Relaxed structures from a DFT study of interstitial B at the coincidence interface of NiAl(110) with Si-terminated 3C-SiC(111)

They can include metastable forms and reference structures, such as a clean host or a free molecule. Learned potentials proposed many of the starting structures, and made any amorphous part.

A periodic cell (Al60BC56Ni60Si56), relaxed in r2SCAN with the first 48 atoms held:
233
Lattice="0 8.0993 0 -14.3177 0 0 -0.8607 0.5559 22.5271" pbc="T T T"
Ni -14.124 4.299 0.047
Ni -2.781 4.528 0.047
Al -9.763 6.338 0.011
Al -7.002 6.496 0.005
Ni -11.021 0.296 0.065
Ni -5.818 0.423 0.099
Ni -11.247 4.211 0.06
Ni -5.642 4.622 0.052
Ni -8.423 0.362 0.175
Si -0.983 2.911 19.941
Si -4.018 3.498 19.939
Si -2.995 0.574 19.981
Si -6.059 1.154 20.046
Si -12.248 2.318 19.992
Si -7.07 4.089 19.998
Si -10.185 4.643 19.998
Si -13.252 5.197 19.985
Si -1.98 5.768 19.963
Si -5.034 6.35 19.972
Si -8.126 6.944 19.963
Si -11.228 7.547 19.997
Si -14.271 8.115 19.969
Si -9.154 1.729 20.083
C -5.705 2.917 20.533
C -12.92 6.954 20.512
C -13.958 1.771 20.632
C -2.678 2.324 20.575
C -11.867 4.051 20.627
C -14.94 4.632 20.563
C -3.672 5.217 20.558
C -6.752 5.821 20.614
C -9.829 6.373 20.64
C -1.64 7.537 20.566
C -7.776 0.564 20.729
C -10.888 1.192 20.685
C -8.787 3.513 20.653
C -4.682 8.102 20.661
Ni -14.864 0.825 22.399
Ni -3.714 1.017 22.411
Al -13.605 2.851 22.443
Al -10.721 2.905 22.385
Al -2.242 3.004 22.447
Ni -9.293 4.966 22.406
Al -13.447 6.874 22.447
Al -7.948 3.015 22.503
Al -5.167 3.062 22.468
Al -2.092 6.977 22.46
Al -5.022 7.127 22.519
Al -1.274 0.367 1.834
Al -12.684 0.32 1.908
Al -4.181 0.412 1.936
Ni -14.173 2.359 1.92
Ni -5.651 2.441 1.935
Ni -2.778 2.416 1.876
Ni -14.099 6.414 1.86
Ni -11.237 6.383 1.923
Ni -2.696 6.459 1.93
Ni -11.265 2.32 1.98
Ni -8.469 2.381 1.975
Al -12.698 4.365 1.977
Al -9.838 4.376 1.987
Al -7.047 4.433 1.99
Al -1.279 4.412 1.951
Al -4.181 4.452 1.983
Ni -8.421 6.447 2.027
Ni -5.602 6.496 2.023
Al -9.842 0.338 2.095
Al -7.043 0.39 2.11
Ni -2.7 0.334 3.879
Ni -14.158 0.372 3.878
Al -1.307 2.368 3.93
Al -1.241 6.435 3.926
Ni -5.568 0.337 4.013
Ni -11.304 0.363 4.028
Al -12.728 2.365 3.98
Al -7.013 2.384 4.048
Al -4.147 2.38 3.969
Ni -14.15 4.384 3.962
Ni -11.291 4.382 3.999
Ni -8.445 4.397 4.008
Ni -5.591 4.421 3.985
Ni -2.709 4.42 3.962
Al -12.723 6.423 3.964
Al -9.88 6.411 4.041
Al -4.129 6.435 3.98
Ni -8.45 0.34 4.128
Al -9.861 2.375 4.051
Al -7.016 6.423 4.054
Al -1.273 0.341 5.91
Al -1.275 4.388 5.939
Al -12.774 0.343 5.977
Al -4.095 0.336 5.959
Ni -5.516 2.342 6.035
Ni -14.202 2.38 5.963
Ni -2.707 2.38 6.019
Al -12.733 4.397 6
Al -6.998 4.378 6.039
Al -4.145 4.377 5.977
Ni -14.169 6.4 6.001
Ni -11.331 6.426 6.041
Ni -5.548 6.409 6.024
Ni -2.673 6.393 5.976
Al -9.89 0.346 6.089
Al -6.972 0.342 6.062
Ni -8.446 2.346 6.114
Ni -11.305 2.366 6.07
Al -9.876 4.394 6.065
Ni -8.445 6.433 6.07
Ni -2.658 0.243 7.929
Ni -2.683 4.406 7.93
Ni -5.456 0.27 8.007
Ni -14.226 0.373 7.969
Ni -11.396 0.381 8.02
Al -1.341 2.347 8.04
Al -12.844 2.381 7.978
Al -6.884 2.352 8.032
Ni -14.231 4.374 7.959
Al -4.069 6.373 7.999
Al -1.23 6.403 8.045
Ni -8.399 0.364 8.085
Al -4.074 2.321 8.107
Ni -11.365 4.383 8.085
Ni -8.42 4.413 8.066
Ni -5.513 4.374 8.052
Al -12.782 6.428 8.075
Al -9.909 6.426 8.079
Al -6.964 6.394 8.053
Al -9.887 2.377 8.186
Al -12.854 0.322 10.012
Al -9.917 0.276 10.017
Al -4.033 0.266 10.013
Al -1.319 0.33 10.011
Ni -8.123 2.26 9.993
Al -4.073 4.325 10.001
Al -1.337 4.346 9.997
Al -12.858 4.442 9.999
Al -9.881 4.459 10.049
Ni -5.393 6.36 10.009
Al -6.852 8.313 10.038
Ni -11.706 2.348 10.067
Ni -14.323 2.41 10.06
Al -6.947 4.422 10.068
Ni -2.603 6.311 10.051
Ni -8.379 6.495 10.055
Ni -5.487 2.22 10.209
Ni -11.376 6.524 10.154
Ni -14.191 6.45 10.32
B -9.89 2.35 10.628
Ni -2.739 2.284 10.84
Si -12.198 2.277 12.346
Si -2.06 5.787 12.331
Si -5.132 6.343 12.328
Si -6.094 1.18 12.416
Si -0.94 2.854 12.378
Si -13.294 5.231 12.424
Si -8.175 6.897 12.373
Si -11.207 7.44 12.43
Si -14.273 7.999 12.427
Si -3.033 0.542 12.481
Si -9.187 1.764 12.507
Si -4.098 3.435 12.485
Si -7.15 4.042 12.51
Si -10.186 4.623 12.505
C -7.808 0.572 13.029
C -13.916 1.682 13.011
C -11.913 4.032 13.043
C -0.678 4.613 13.019
C -3.746 5.199 13.024
C -4.748 8.082 13.04
C -10.877 1.111 13.087
C -2.679 2.302 13.05
C -5.777 2.886 13.122
C -6.797 5.796 13.093
C -9.84 6.352 13.13
C -12.902 6.921 13.127
C -1.672 7.494 13.066
C -8.828 3.475 13.17
Si -13.932 1.711 14.928
Si -0.659 4.614 14.924
Si -3.728 5.199 14.929
Si -4.741 8.085 14.942
Si -7.803 0.571 14.953
Si -10.875 1.135 14.972
Si -2.688 2.304 14.958
Si -5.767 2.882 15.002
Si -8.825 3.47 15.027
Si -11.9 4.035 14.951
Si -6.785 5.788 14.966
Si -9.84 6.359 14.995
Si -12.908 6.925 14.991
Si -1.668 7.5 14.954
C -13.604 3.459 15.548
C -2.354 4.049 15.546
C -12.573 0.573 15.593
C -1.323 1.15 15.552
C -4.389 1.725 15.575
C -7.462 2.302 15.624
C -10.535 2.882 15.608
C -5.417 4.633 15.583
C -8.475 5.215 15.622
C -11.542 5.773 15.601
C -14.618 6.35 15.57
C -3.372 6.936 15.56
C -6.435 7.529 15.581
C -9.497 8.106 15.604
Si -1.326 1.156 17.447
Si -13.598 3.471 17.448
Si -2.344 4.057 17.438
Si -12.576 0.579 17.476
Si -4.388 1.73 17.474
Si -7.452 2.307 17.519
Si -10.527 2.888 17.504
Si -5.407 4.633 17.467
Si -8.471 5.207 17.493
Si -11.544 5.777 17.485
Si -14.613 6.358 17.463
Si -3.362 6.942 17.455
Si -6.425 7.53 17.472
Si -9.497 8.112 17.492
C -3.022 0.583 18.082
C -6.087 1.151 18.131
C -12.237 2.319 18.106
C -0.982 2.899 18.053
C -4.034 3.48 18.052
C -7.105 4.061 18.106
C -10.17 4.632 18.114
C -13.242 5.2 18.078
C -1.994 5.794 18.062
C -5.061 6.381 18.082
C -8.128 6.96 18.099
C -11.192 7.532 18.106
C -14.278 8.116 18.075
C -9.157 1.74 18.166

A periodic cell (Al60BC56Ni60Si56), relaxed in r2SCAN with the first 48 atoms held:
233
Lattice="0 8.0993 0 -14.3177 0 0 -0.8607 0.5559 22.5271" pbc="T T T"
Ni -14.124 4.299 0.047
Ni -2.781 4.528 0.047
Al -9.763 6.338 0.011
Al -7.002 6.496 0.005
Ni -11.021 0.296 0.065
Ni -5.818 0.423 0.099
Ni -11.247 4.211 0.06
Ni -5.642 4.622 0.052
Ni -8.423 0.362 0.175
Si -0.983 2.911 19.941
Si -4.018 3.498 19.939
Si -2.995 0.574 19.981
Si -6.059 1.154 20.046
Si -12.248 2.318 19.992
Si -7.07 4.089 19.998
Si -10.185 4.643 19.998
Si -13.252 5.197 19.985
Si -1.98 5.768 19.963
Si -5.034 6.35 19.972
Si -8.126 6.944 19.963
Si -11.228 7.547 19.997
Si -14.271 8.115 19.969
Si -9.154 1.729 20.083
C -5.705 2.917 20.533
C -12.92 6.954 20.512
C -13.958 1.771 20.632
C -2.678 2.324 20.575
C -11.867 4.051 20.627
C -14.94 4.632 20.563
C -3.672 5.217 20.558
C -6.752 5.821 20.614
C -9.829 6.373 20.64
C -1.64 7.537 20.566
C -7.776 0.564 20.729
C -10.888 1.192 20.685
C -8.787 3.513 20.653
C -4.682 8.102 20.661
Ni -14.864 0.825 22.399
Ni -3.714 1.017 22.411
Al -13.605 2.851 22.443
Al -10.721 2.905 22.385
Al -2.242 3.004 22.447
Ni -9.293 4.966 22.406
Al -13.447 6.874 22.447
Al -7.948 3.015 22.503
Al -5.167 3.062 22.468
Al -2.092 6.977 22.46
Al -5.022 7.127 22.519
Al -1.285 0.372 1.835
Al -12.69 0.325 1.901
Al -4.188 0.419 1.944
Ni -14.185 2.364 1.918
Ni -2.786 2.423 1.883
Ni -5.649 2.451 1.94
Ni -14.107 6.418 1.86
Ni -11.236 6.392 1.93
Ni -2.704 6.464 1.933
Ni -11.267 2.324 1.968
Ni -8.464 2.382 1.974
Al -12.701 4.372 1.973
Al -9.836 4.382 1.987
Al -7.049 4.438 1.991
Al -1.288 4.419 1.953
Al -4.182 4.459 1.988
Ni -8.42 6.452 2.03
Ni -5.604 6.5 2.026
Al -9.839 0.345 2.093
Al -7.036 0.398 2.114
Ni -14.173 0.384 3.865
Ni -2.714 0.351 3.892
Al -1.316 2.384 3.936
Al -1.249 6.449 3.931
Ni -5.575 0.343 4.042
Ni -11.316 0.383 4.004
Al -12.745 2.381 3.958
Al -9.857 2.392 4.04
Al -4.165 2.392 3.998
Ni -14.161 4.402 3.955
Ni -11.296 4.392 3.989
Ni -8.441 4.418 4.01
Ni -5.598 4.432 3.988
Ni -2.722 4.432 3.977
Al -12.727 6.437 3.964
Al -9.886 6.428 4.043
Al -4.137 6.452 3.99
Ni -8.436 0.364 4.123
Al -7.007 2.402 4.056
Al -7.021 6.438 4.064
Al -1.274 0.366 5.911
Al -1.274 4.412 5.948
Al -12.784 0.364 5.96
Al -9.908 0.37 6.049
Al -4.114 0.37 5.994
Ni -14.197 2.404 5.966
Ni -11.345 2.389 6.007
Ni -2.705 2.409 6.033
Al -12.743 4.422 5.991
Al -9.881 4.421 6.044
Al -4.153 4.406 5.983
Ni -14.169 6.425 6.006
Ni -5.56 6.444 6.037
Ni -2.677 6.421 5.98
Al -6.976 0.376 6.091
Ni -8.421 2.368 6.11
Ni -5.563 2.38 6.113
Al -7.018 4.409 6.062
Ni -11.341 6.452 6.059
Ni -8.462 6.472 6.081
Ni -2.638 0.268 7.926
Ni -2.687 4.444 7.938
Ni -14.209 0.407 7.967
Ni -11.394 0.391 7.988
Al -12.812 2.405 7.995
Al -9.959 2.402 8.021
Ni -14.22 4.384 7.973
Ni -5.519 4.433 8.029
Al -6.989 6.448 8.044
Al -4.082 6.424 8.005
Al -1.22 6.424 8.044
Ni -8.464 0.37 8.057
Ni -5.493 0.355 8.1
Al -4.059 2.363 8.096
Al -1.326 2.373 8.056
Ni -11.364 4.425 8.061
Ni -8.464 4.414 8.102
Al -12.79 6.448 8.084
Al -9.923 6.437 8.094
Al -6.985 2.402 8.217
Al -10.009 0.267 10.045
Al -3.969 0.256 10.01
Al -1.267 0.337 10.008
Al -12.816 0.372 9.997
Al -6.991 0.352 10.043
Ni -11.498 2.368 10.023
Al -12.811 4.424 10.002
Al -4.06 4.396 10.002
Al -1.302 4.364 10.002
Al -6.963 4.537 10.025
Ni -5.44 6.427 10.016
Ni -8.819 2.208 10.1
Ni -14.264 2.428 10.054
Al -9.943 4.433 10.058
Ni -2.579 6.321 10.051
Ni -8.388 6.528 10.062
Ni -5.244 2.265 10.222
Ni -11.406 6.514 10.168
Ni -14.148 6.463 10.319
Ni -2.662 2.285 10.804
B -7.076 2.527 10.764
Si -12.195 2.286 12.312
Si -2.053 5.784 12.331
Si -5.126 6.336 12.316
Si -9.134 1.747 12.391
Si -0.936 2.852 12.381
Si -13.289 5.231 12.42
Si -8.171 6.888 12.373
Si -11.204 7.43 12.419
Si -14.265 7.996 12.421
Si -3.013 0.543 12.468
Si -6.098 1.195 12.493
Si -4.094 3.421 12.473
Si -10.191 4.62 12.497
Si -7.149 3.976 12.553
C -10.847 1.117 13.014
C -13.906 1.681 13.002
C -11.916 4.029 13.044
C -0.672 4.612 13.018
C -3.742 5.193 13.018
C -4.738 8.08 13.027
C -7.796 0.551 13.057
C -2.674 2.299 13.054
C -6.792 5.759 13.065
C -9.838 6.346 13.128
C -12.895 6.919 13.124
C -1.663 7.49 13.066
C -5.752 2.886 13.194
C -8.844 3.45 13.15
Si -10.859 1.136 14.933
Si -13.924 1.709 14.92
Si -11.901 4.03 14.947
Si -0.654 4.611 14.923
Si -3.723 5.194 14.926
Si -4.734 8.08 14.944
Si -7.801 0.56 14.959
Si -2.682 2.301 14.959
Si -5.755 2.882 15.047
Si -8.833 3.453 15.015
Si -6.782 5.772 14.961
Si -9.839 6.352 14.99
Si -12.902 6.922 14.987
Si -1.66 7.497 14.952
C -1.315 1.147 15.55
C -13.603 3.455 15.548
C -2.35 4.047 15.545
C -12.559 0.573 15.574
C -4.379 1.715 15.589
C -7.462 2.295 15.63
C -10.536 2.874 15.599
C -5.41 4.636 15.596
C -8.474 5.202 15.611
C -11.539 5.768 15.598
C -14.612 6.348 15.569
C -3.366 6.932 15.555
C -6.43 7.515 15.575
C -9.496 8.101 15.597
Si -1.32 1.154 17.445
Si -13.597 3.469 17.447
Si -2.341 4.055 17.438
Si -12.568 0.578 17.466
Si -4.382 1.724 17.482
Si -7.454 2.303 17.522
Si -10.526 2.883 17.499
Si -5.403 4.635 17.476
Si -8.47 5.201 17.488
Si -11.543 5.773 17.483
Si -14.608 6.356 17.462
Si -3.358 6.94 17.455
Si -6.423 7.524 17.471
Si -9.499 8.109 17.487
C -3.016 0.58 18.083
C -6.086 1.147 18.129
C -12.235 2.317 18.103
C -0.98 2.897 18.053
C -4.031 3.478 18.053
C -7.103 4.059 18.106
C -10.169 4.627 18.111
C -13.24 5.198 18.078
C -1.991 5.792 18.061
C -5.057 6.381 18.086
C -8.128 6.956 18.094
C -11.191 7.529 18.104
C -14.272 8.115 18.07
C -9.158 1.737 18.165

A slab (Al60BC56Ni60Si56, net moment 2.9 μB), relaxed in r2SCAN with the first 48 atoms held:
233
Lattice="0 8.0993 0 -14.3177 0 0 0 0 33.24" pbc="T T F"
Si -14.271 0.016 14.029
Si -2.995 0.574 14.04
Si -0.983 2.911 14
Si -4.018 3.498 13.998
Si -13.252 5.197 14.044
Si -1.98 5.768 14.022
Si -5.034 6.35 14.031
Si -8.126 6.944 14.022
Si -6.059 1.154 14.105
Si -9.154 1.729 14.142
Si -12.248 2.318 14.051
Si -7.07 4.089 14.058
Si -10.185 4.643 14.057
Si -11.228 7.547 14.056
C -2.678 2.324 14.635
C -5.705 2.917 14.592
C -0.622 4.632 14.622
C -3.672 5.217 14.618
C -12.92 6.954 14.571
C -1.64 7.537 14.625
C -4.682 0.003 14.721
C -10.888 1.192 14.744
C -13.958 1.771 14.692
C -8.787 3.513 14.713
C -11.867 4.051 14.686
C -6.752 5.821 14.674
C -9.829 6.373 14.699
C -7.776 0.564 14.789
Al -10.721 2.905 16.445
Ni -0.546 0.825 16.458
Ni -3.714 1.017 16.47
Al -13.605 2.851 16.503
Al -2.242 3.004 16.506
Al -5.167 3.062 16.527
Ni -9.293 4.966 16.465
Al -13.447 6.874 16.506
Al -2.092 6.977 16.52
Al -7.948 3.015 16.563
Ni -12.108 4.766 16.646
Ni -0.666 4.854 16.634
Ni -3.642 5.084 16.633
Ni -6.503 5.178 16.638
Al -10.624 6.894 16.598
Al -7.863 7.052 16.592
Al -5.022 7.127 16.579
Ni -11.882 0.852 16.651
Ni -6.678 0.978 16.685
Ni -9.283 0.918 16.761
B -9.848 6.345 5.542
Si -3.04 0.543 6.497
Si -6.122 1.124 6.502
Si -9.182 1.721 6.502
Si -12.225 2.281 6.505
Si -0.991 2.859 6.499
Si -4.074 3.434 6.502
Si -7.139 4.019 6.5
Si -10.179 4.662 6.536
Si -13.252 5.171 6.492
Si -2.016 5.748 6.493
Si -5.101 6.336 6.493
Si -8.218 6.9 6.527
Si -11.163 7.454 6.529
Si -14.269 8.065 6.496
C -7.827 0.553 7.096
C -10.864 1.121 7.104
C -13.932 1.713 7.097
C -2.696 2.289 7.092
C -5.773 2.867 7.11
C -8.836 3.466 7.11
C -11.875 4.033 7.097
C -0.639 4.605 7.09
C -3.725 5.185 7.087
C -6.809 5.77 7.086
C -12.892 6.914 7.087
C -1.661 7.494 7.086
C -4.745 8.077 7.095
C -9.851 6.345 7.354
Si -7.812 0.564 9.017
Si -10.863 1.137 9.021
Si -13.936 1.717 9.002
Si -2.694 2.297 8.997
Si -5.766 2.876 9.015
Si -8.826 3.463 9.027
Si -11.882 4.038 9.017
Si -0.638 4.613 8.994
Si -3.715 5.193 8.993
Si -6.791 5.773 9.006
Si -12.902 6.922 9.008
Si -1.663 7.501 8.994
Si -4.739 8.084 9.001
Si -9.845 6.352 9.137
C -12.565 0.568 9.627
C -1.324 1.146 9.607
C -4.397 1.724 9.623
C -7.464 2.304 9.646
C -10.521 2.881 9.648
C -13.587 3.459 9.613
C -2.342 4.043 9.598
C -5.417 4.626 9.614
C -0.29 6.356 9.611
C -3.367 6.935 9.609
C -6.44 7.514 9.624
C -9.498 0.011 9.686
C -8.468 5.193 9.678
C -11.555 5.773 9.675
Si -12.571 0.574 11.527
Si -1.327 1.154 11.503
Si -4.392 1.73 11.525
Si -13.592 3.47 11.512
Si -2.339 4.054 11.493
Si -5.406 4.628 11.515
Si -0.29 6.362 11.516
Si -3.358 6.942 11.51
Si -6.426 7.523 11.525
Si -9.497 0.017 11.564
Si -7.451 2.308 11.561
Si -10.518 2.888 11.557
Si -8.464 5.193 11.553
Si -11.555 5.776 11.555
C -14.275 0.018 12.128
C -3.024 0.584 12.135
C -0.978 2.897 12.109
C -4.032 3.479 12.103
C -13.246 5.199 12.141
C -1.99 5.794 12.113
C -5.06 6.377 12.132
C -6.09 1.149 12.176
C -9.152 1.744 12.223
C -12.229 2.316 12.156
C -7.099 4.055 12.161
C -10.17 4.631 12.167
C -8.128 6.953 12.153
C -11.193 7.531 12.166
Al -2.14 0.929 18.433
Al -13.555 0.883 18.5
Al -5.041 0.974 18.535
Ni -0.726 2.917 18.515
Ni -6.505 3.007 18.52
Ni -3.637 2.978 18.472
Al -2.143 4.976 18.548
Ni -12.104 6.945 18.514
Ni -3.558 7.027 18.528
Ni -0.651 6.976 18.45
Ni -12.136 2.879 18.556
Ni -9.332 2.941 18.552
Al -13.569 4.926 18.568
Al -10.701 4.939 18.573
Al -7.903 4.997 18.582
Al -5.036 5.019 18.58
Ni -9.277 7.007 18.615
Ni -6.454 7.059 18.616
Al -10.706 0.901 18.679
Al -7.895 0.953 18.699
Ni -3.56 0.92 20.499
Ni -0.715 0.937 20.488
Al -2.153 2.944 20.545
Al -2.122 7.009 20.547
Ni -12.183 0.938 20.607
Ni -6.421 0.913 20.624
Al -13.606 2.942 20.571
Al -10.736 2.952 20.616
Al -7.873 2.962 20.614
Al -5.011 2.953 20.569
Ni -12.17 4.967 20.579
Ni -9.306 4.981 20.59
Ni -6.436 4.986 20.589
Ni -3.565 4.975 20.58
Ni -0.712 4.973 20.573
Al -13.594 7 20.559
Al -10.743 6.991 20.622
Al -7.868 6.999 20.648
Al -4.986 7.009 20.597
Ni -9.306 0.923 20.698
Al -13.625 0.928 22.589
Al -10.759 0.929 22.644
Al -7.849 0.928 22.649
Al -4.974 0.928 22.597
Al -2.139 0.928 22.558
Ni -9.305 2.941 22.647
Ni -6.418 2.944 22.627
Ni -12.186 2.955 22.64
Ni -3.56 2.959 22.608
Ni -0.718 2.959 22.62
Al -13.602 4.981 22.6
Al -10.741 4.979 22.615
Al -7.868 4.974 22.619
Al -4.998 4.973 22.605
Al -2.138 4.978 22.596
Ni -12.189 7.013 22.632
Ni -3.557 6.995 22.626
Ni -0.717 6.997 22.606
Ni -9.308 7.014 22.664
Ni -6.415 6.999 22.657
Ni -12.192 0.93 24.632
Ni -9.305 0.927 24.642
Ni -6.412 0.926 24.634
Ni -3.555 0.929 24.605
Ni -0.723 0.93 24.603
Al -13.61 2.953 24.646
Al -7.86 2.955 24.649
Al -4.993 2.955 24.638
Al -2.143 2.953 24.635
Ni -12.179 4.973 24.621
Ni -9.304 4.979 24.619
Ni -6.425 4.985 24.622
Ni -3.563 4.982 24.621
Ni -0.715 4.972 24.621
Al -13.61 7.001 24.64
Al -2.135 7.002 24.637
Al -10.741 2.955 24.654
Al -10.748 7 24.656
Al -7.863 7.001 24.663
Al -4.987 7.003 24.653
Ni -12.178 2.949 26.561
Ni -9.299 2.949 26.556
Ni -6.424 2.954 26.555
Ni -3.568 2.956 26.553
Ni -0.72 2.953 26.558
Ni -12.181 7.002 26.561
Ni -9.308 7.006 26.563
Ni -6.423 7.007 26.565
Ni -3.558 7.002 26.561
Ni -0.713 7 26.557
Al -13.612 0.928 26.748
Al -10.743 0.928 26.747
Al -7.861 0.929 26.745
Al -4.988 0.93 26.746
Al -2.14 0.929 26.744
Al -13.6 4.976 26.744
Al -10.737 4.976 26.742
Al -7.867 4.978 26.741
Al -5 4.978 26.743
Al -2.14 4.977 26.743

A slab (Al60BC56Ni60Si56, net moment 1.9 μB), relaxed in r2SCAN with the first 48 atoms held:
233
Lattice="0 8.0993 0 -14.3177 0 0 0 0 33.24" pbc="T T F"
Si -14.271 0.016 14.029
Si -2.995 0.574 14.04
Si -0.983 2.911 14
Si -4.018 3.498 13.998
Si -13.252 5.197 14.044
Si -1.98 5.768 14.022
Si -5.034 6.35 14.031
Si -8.126 6.944 14.022
Si -6.059 1.154 14.105
Si -9.154 1.729 14.142
Si -12.248 2.318 14.051
Si -7.07 4.089 14.058
Si -10.185 4.643 14.057
Si -11.228 7.547 14.056
C -2.678 2.324 14.635
C -5.705 2.917 14.592
C -0.622 4.632 14.622
C -3.672 5.217 14.618
C -12.92 6.954 14.571
C -1.64 7.537 14.625
C -4.682 0.003 14.721
C -10.888 1.192 14.744
C -13.958 1.771 14.692
C -8.787 3.513 14.713
C -11.867 4.051 14.686
C -6.752 5.821 14.674
C -9.829 6.373 14.699
C -7.776 0.564 14.789
Al -10.721 2.905 16.445
Ni -0.546 0.825 16.458
Ni -3.714 1.017 16.47
Al -13.605 2.851 16.503
Al -2.242 3.004 16.506
Al -5.167 3.062 16.527
Ni -9.293 4.966 16.465
Al -13.447 6.874 16.506
Al -2.092 6.977 16.52
Al -7.948 3.015 16.563
Ni -12.108 4.766 16.646
Ni -0.666 4.854 16.634
Ni -3.642 5.084 16.633
Ni -6.503 5.178 16.638
Al -10.624 6.894 16.598
Al -7.863 7.052 16.592
Al -5.022 7.127 16.579
Ni -11.882 0.852 16.651
Ni -6.678 0.978 16.685
Ni -9.283 0.918 16.761
Si -3.042 0.544 6.502
Si -6.114 1.131 6.514
Si -9.178 1.706 6.527
Si -12.237 2.282 6.518
Si -0.994 2.859 6.505
Si -4.072 3.437 6.508
Si -7.138 4.016 6.524
Si -10.189 4.599 6.529
Si -13.256 5.172 6.512
Si -2.015 5.748 6.5
Si -5.09 6.333 6.505
Si -8.151 6.918 6.52
Si -11.214 7.49 6.52
Si -14.284 8.065 6.506
C -7.808 0.56 7.126
C -10.874 1.133 7.127
C -13.941 1.711 7.104
C -2.697 2.289 7.098
C -5.767 2.871 7.121
C -8.83 3.446 7.137
C -11.888 4.025 7.122
C -0.642 4.603 7.099
C -3.718 5.184 7.096
C -6.787 5.762 7.113
C -9.846 6.344 7.125
C -12.914 6.918 7.111
C -1.67 7.493 7.096
C -4.743 8.077 7.102
Si -7.803 0.567 9.029
Si -10.869 1.142 9.028
Si -13.94 1.717 9.008
Si -2.695 2.296 9.002
Si -5.763 2.876 9.024
Si -8.824 3.453 9.039
Si -11.887 4.032 9.025
Si -0.64 4.612 9.001
Si -3.713 5.192 9
Si -6.781 5.771 9.016
Si -9.844 6.352 9.028
Si -12.912 6.925 9.014
Si -1.666 7.501 9.001
Si -4.737 8.083 9.007
C -12.57 0.569 9.635
C -1.327 1.146 9.613
C -4.396 1.723 9.628
C -13.591 3.458 9.622
C -2.342 4.042 9.605
C -5.413 4.623 9.626
C -8.478 5.201 9.643
C -11.542 5.778 9.639
C -0.294 6.355 9.62
C -3.368 6.934 9.616
C -6.436 7.513 9.633
C -7.46 2.304 9.662
C -10.523 2.88 9.66
C -9.501 8.096 9.651
Si -9.499 0.006 11.547
Si -12.574 0.575 11.53
Si -1.327 1.154 11.507
Si -4.392 1.73 11.529
Si -13.593 3.47 11.516
Si -2.34 4.053 11.497
Si -5.405 4.628 11.521
Si -8.472 5.2 11.537
Si -11.544 5.78 11.537
Si -0.29 6.361 11.52
Si -3.358 6.941 11.515
Si -6.424 7.523 11.53
Si -7.451 2.308 11.568
Si -10.519 2.886 11.562
C -14.276 0.018 12.13
C -3.024 0.584 12.138
C -0.978 2.897 12.112
C -4.033 3.478 12.106
C -13.238 5.202 12.133
C -1.99 5.793 12.116
C -5.059 6.376 12.136
C -8.129 6.953 12.148
C -6.089 1.149 12.181
C -9.153 1.736 12.216
C -12.23 2.316 12.159
C -7.105 4.06 12.155
C -10.169 4.632 12.163
C -11.192 7.53 12.161
Al -2.135 0.929 18.43
Al -13.549 0.882 18.502
Al -5.045 0.974 18.532
Ni -9.335 2.943 18.547
Ni -0.718 2.917 18.512
Ni -6.512 3.008 18.517
Ni -3.637 2.979 18.47
Al -2.138 4.976 18.544
Ni -12.102 6.946 18.524
Ni -3.556 7.028 18.523
Ni -0.644 6.976 18.45
Ni -12.133 2.879 18.55
Al -13.563 4.928 18.569
Al -10.704 4.942 18.576
Al -7.91 5 18.582
Al -5.04 5.02 18.576
Ni -9.284 7.009 18.628
Ni -6.464 7.059 18.617
Al -10.707 0.899 18.683
Al -7.902 0.952 18.7
Ni -3.559 0.923 20.488
Ni -0.703 0.937 20.487
Al -2.147 2.945 20.53
Al -2.117 7.011 20.531
Ni -12.172 0.941 20.62
Ni -6.434 0.911 20.622
Al -13.599 2.942 20.565
Al -10.736 2.952 20.616
Al -7.88 2.961 20.608
Al -5.017 2.954 20.554
Ni -12.161 4.965 20.59
Ni -9.317 4.977 20.6
Ni -6.449 4.99 20.584
Ni -3.564 4.975 20.565
Ni -0.699 4.975 20.569
Al -13.578 7.002 20.573
Al -10.745 6.992 20.649
Al -4.989 7.011 20.58
Ni -9.319 0.922 20.71
Al -7.886 7 20.662
Al -2.135 0.93 22.539
Al -13.614 0.926 22.599
Al -4.975 0.93 22.578
Ni -9.31 2.944 22.628
Ni -6.425 2.945 22.605
Ni -12.18 2.957 22.619
Ni -3.559 2.96 22.575
Ni -0.711 2.96 22.598
Al -13.593 4.986 22.609
Al -7.877 4.978 22.627
Al -4.998 4.974 22.584
Al -2.135 4.979 22.576
Ni -6.407 7 22.634
Ni -3.556 6.996 22.592
Ni -0.723 7 22.584
Al -10.758 0.928 22.687
Al -7.859 0.926 22.656
Al -10.741 4.984 22.656
Ni -12.166 7.013 22.693
Ni -9.331 7.015 22.723
Ni -6.393 0.936 24.62
Ni -3.555 0.933 24.581
Ni -0.74 0.94 24.592
Al -13.62 2.955 24.629
Al -7.846 2.959 24.632
Al -4.98 2.957 24.596
Al -2.155 2.956 24.595
Ni -6.406 4.979 24.607
Ni -3.563 4.982 24.597
Ni -0.733 4.967 24.609
Al -13.658 7.003 24.615
Al -7.813 7.004 24.636
Al -4.973 7.006 24.615
Al -2.15 7.005 24.601
Ni -12.203 0.918 24.683
Ni -9.288 0.918 24.691
Al -10.741 2.957 24.652
Ni -12.19 4.989 24.671
Ni -9.291 4.995 24.669
Al -10.745 7.005 24.807
Ni -12.215 2.954 26.542
Ni -9.261 2.956 26.536
Ni -6.355 2.959 26.533
Ni -3.568 2.96 26.526
Ni -0.787 2.958 26.537
Ni -3.562 7.006 26.541
Ni -0.79 7.005 26.548
Ni -6.35 7.012 26.557
Al -4.962 0.935 26.743
Al -2.169 0.933 26.742
Al -4.972 4.982 26.74
Al -2.169 4.981 26.742
Ni -12.495 7.008 26.686
Ni -8.976 7.012 26.701
Al -13.694 0.986 26.765
Al -10.74 1.01 26.785
Al -7.775 0.991 26.764
Al -13.683 4.926 26.76
Al -10.736 4.903 26.778
Al -7.78 4.928 26.757
B -10.738 7.006 27.271
